Relaxed crystal structures

HfNiP (I41md), relaxed in r2SCAN:
{"group": "I4_1md", "cell": {"a": 3.649, "c": 12.988}, "sites": [["Hf", "4a", 0, 0, 0], ["Ni", "4a", 0, 0, 0.5819], ["P", "4a", 0, 0, 0.4174]]}

PaNiP (P-6m2), relaxed in r2SCAN:
{"group": "P-6m2", "cell": {"a": 3.848, "c": 3.911}, "sites": [["Pa", "1a", 0, 0, 0], ["Ni", "1d", "1/3", "2/3", 0.5], ["P", "1f", "2/3", "1/3", 0.5]]}

PaNiP (P63/mmc), relaxed in r2SCAN:
{"group": "P6_3/mmc", "cell": {"a": 3.852, "c": 7.81}, "sites": [["Pa", "2a", 0, 0, 0], ["Ni", "2d", "1/3", "2/3", 0.75], ["P", "2c", "1/3", "2/3", 0.25]]}

PaNiP (P63/mmc), relaxed in PBEsol:
{"group": "P6_3/mmc", "cell": {"a": 3.836, "c": 7.682}, "sites": [["Pa", "2a", 0, 0, 0], ["Ni", "2d", "1/3", "2/3", 0.75], ["P", "2c", "1/3", "2/3", 0.25]]}

Hf2Ni2P (Cmcm), relaxed in r2SCAN:
{"group": "Cmcm", "cell": {"a": 3.451, "b": 23.327, "c": 3.774}, "sites": [["Hf", "4c", 0, 0.43, 0.25], ["Hf", "4c", 0, 0.7072, 0.25], ["Ni", "4c", 0, 0.0274, 0.25], ["Ni", "4c", 0, 0.8283, 0.25], ["P", "4c", 0, 0.1197, 0.25]]}

PaNiP (I41md), relaxed in r2SCAN:
{"group": "I4_1md", "cell": {"a": 3.884, "c": 13.309}, "sites": [["Pa", "4a", 0, 0, 0], ["Ni", "4a", 0, 0, 0.5848], ["P", "4a", 0, 0, 0.4169]]}
